Relaxed surfaces of HfNb3O6 (R-3)

Miller indices refer to the conventional cell with roughly a = 7.9 Å, c = 14.5 Å. A slab's termination, or an adsorbate's site, needn't be the most stable one. Unless it was free, the lattice is the bulk crystal's, which may come from another functional.

A (10-11) slab (4 Hf, 12 Nb and 24 O atoms), relaxed in r2SCAN:
40
Lattice="6.7594 0 0 -1.8435 6.5031 0 0 0 26.5915" pbc="T T F"
O 3.821 1.91 7.546
O 4.023 6.163 7.927
Nb 5.604 1.708 8.295
O -0.916 3.729 8.54
Hf -0.868 5.712 8.605
O 0.915 1.336 8.917
O 1.088 6.044 8.967
Nb 3.11 1.624 9.333
Nb 2.957 5.96 9.755
O 3.019 3.668 9.913
O 5.053 5.632 10.401
Nb 5.034 3.323 10.485
Nb 0.018 1.234 10.862
O 0.173 3.263 11.233
O 2.209 1.476 11.376
O 2.217 5.561 11.675
Nb 4.2 1.07 11.93
Hf 2.06 3.563 11.864
O 4.128 3.151 12.371
O 6.135 0.84 12.741
O 1.854 3.341 13.851
O 3.86 1.029 14.221
Hf 5.929 0.618 14.727
Nb 3.789 3.11 14.661
O 3.928 5.123 14.916
O 5.779 2.705 15.215
O 1.056 0.918 15.359
Nb 1.211 2.947 15.73
Nb 2.954 0.857 16.107
O 1.091 5.051 16.19
O 4.97 0.512 16.679
Nb 3.188 4.724 16.837
Nb 4.878 2.557 17.259
O 5.057 4.639 17.624
O 0.314 2.845 17.675
Hf 0.253 4.971 17.986
O 2.145 0.451 18.051
Nb 2.385 2.472 18.296
O 2.122 4.52 18.664
O 4.168 2.271 19.046

A (3-1-21) slab (8 Hf, 24 Nb and 48 O atoms), relaxed in r2SCAN:
80
Lattice="6.7594 0 0 1.229 15.7385 0 0 0 28.1155" pbc="T T F"
O 6.875 13.115 7.561
O 2.1 15.208 7.896
Nb 1.937 13.297 8.292
O 2.198 11.179 8.771
O 3.994 13.129 9.063
O 6.064 15.684 9.175
Nb 6.189 13.538 9.284
Hf 4.03 11.039 9.58
Nb 1.348 15.556 9.627
O 5.995 11.493 9.787
O 1.981 7.104 10.164
O 4 9.19 10.35
O 1.981 0.102 10.456
Nb 1.111 11.726 10.517
Hf 3.9 0.359 10.916
Nb 3.761 7.245 10.929
Nb 3.061 13.774 10.86
O 3.187 11.664 11.271
O 4.02 5.203 11.425
O 5.245 14.191 11.36
O 5.957 0.424 11.552
O 1.168 9.659 11.618
O 5.825 7.135 11.663
Nb 1.262 7.573 11.911
Nb 7.313 14.055 11.937
Hf 5.883 5.08 12.252
Nb 3.184 9.592 12.28
O 1.081 5.511 12.435
O 7.133 12.11 12.464
O 3.714 1.248 12.741
O 2.449 14.175 12.763
O 5.8 3.227 12.989
O 5.077 9.837 13.016
Nb 2.956 5.772 13.162
Hf 6.973 10.369 13.44
Nb 4.928 7.836 13.487
Nb 5.64 1.286 13.593
O 7.118 8.255 13.846
O 5.033 5.716 13.92
O 6.94 14.949 14.046
O 2.277 10.194 14.07
O 2.955 3.688 14.195
O 0.871 1.149 14.269
Nb 2.348 8.119 14.522
Nb 3.061 1.569 14.628
Hf 2.244 14.775 14.676
Nb 5.033 3.632 14.953
O 2.188 6.178 15.127
O 4.14 15.306 15.099
O 4.275 8.157 15.375
O 6.768 10.968 15.353
O 6.908 3.893 15.681
O 2.084 13.033 15.651
Nb 6.034 15.551 15.836
Hf 2.106 4.325 15.863
Nb 6.727 1.832 16.204
Nb 1.905 11.088 16.178
O 2.164 2.27 16.452
O 1.289 15.484 16.497
O 2.031 8.981 16.563
O 3.968 4.202 16.69
O 3.973 10.953 16.756
O 6.03 13.479 16.845
Nb 4.228 2.159 17.187
Hf 4.088 9.046 17.199
Nb 6.157 11.37 17.256
Nb 1.347 13.417 17.598
O 6.007 9.303 17.66
O 3.989 0.214 17.766
O 6.008 2.301 17.951
O 3.222 13.651 18.328
Nb 1.11 9.588 18.489
Hf 5.187 14.104 18.535
Nb 3.029 11.605 18.831
O 3.153 9.459 18.94
O 5.223 12.014 19.052
O 7.019 13.964 19.344
Nb 7.281 11.847 19.824
O 7.117 9.936 20.219
O 2.342 12.028 20.554

A (21-31) slab (8 Hf, 24 Nb and 48 O atoms), relaxed in r2SCAN:
80
Lattice="6.7594 0 0 -1.229 15.7385 0 0 0 28.5" pbc="T T F"
O 2.695 3.613 7.594
O 0.718 5.591 8.378
O -0.094 2.553 8.46
Nb 1.948 2.424 8.906
Nb 2.536 5.052 8.903
O 3.815 1.764 9.47
Nb 0.035 4.334 9.64
O 4.6 4.808 9.648
Hf 5.732 1.294 9.745
O -0.427 13.422 10.214
O 1.025 0.93 10.26
O 2.809 6.646 10.402
Nb 3.666 3.332 10.864
O 4.285 15.362 10.888
O 5.848 2.723 11.09
O -0.15 5.852 11.119
O 3.593 12.35 11.096
Hf 4.64 6.315 11.164
Nb -0.524 14.854 11.531
Nb 1.723 5.27 11.624
Nb 5.638 12.222 11.566
Nb 1.155 2.546 11.664
O 0.746 11.588 12.128
O 3.063 2.033 12.304
O 3.799 4.93 12.303
Nb 3.683 14.088 12.328
O 1.462 14.647 12.265
Hf 2.649 11.105 12.384
O 4.577 7.565 12.737
O 4.715 10.741 12.887
O 0.799 0.755 13.037
O 0.982 3.963 13.111
O 2.468 9.424 13.501
Nb 0.583 13.203 13.539
O 1.81 6.506 13.614
Hf 2.842 0.581 13.671
O 2.798 12.572 13.705
O 3.493 15.594 13.765
Nb 3.817 6.22 14.245
Nb 4.365 8.954 14.185
Nb 4.852 12.35 14.315
Nb 5.4 15.084 14.255
O 5.724 5.711 14.735
Hf 0.845 4.985 14.829
O -0.34 8.732 14.795
O 0.647 14.798 14.886
Nb 1.875 8.102 14.961
O -0.01 11.881 14.999
O 2.705 1.603 15.389
O 2.888 4.811 15.463
O 4.502 10.564 15.613
O 4.64 13.74 15.763
Hf -0.191 10.199 16.116
O 6.647 0.636 16.197
O 0.624 3.533 16.196
O 0.996 6.658 16.235
Nb 5.534 7.217 16.172
O 1.712 9.717 16.372
Nb 2.532 3.02 16.836
Nb 1.964 0.296 16.876
Nb 3.579 9.083 16.934
Nb 2.982 6.451 16.969
Hf 4.577 14.99 17.336
O 4.599 2.843 17.41
O 5.624 8.954 17.404
O 2.608 15.453 17.381
Nb 0.021 2.234 17.636
O 4.932 5.943 17.612
O -0.351 14.659 18.098
O 2.662 4.636 18.24
O 2.885 7.883 18.286
Hf 4.714 4.272 18.755
O 5.847 0.758 18.852
Nb 3.651 1.232 18.86
O -0.129 3.802 19.03
Nb 1.151 0.514 19.597
Nb 1.739 3.142 19.595
O 3.781 3.013 20.04
O 1.74 15.714 20.122
O 0.992 1.953 20.906
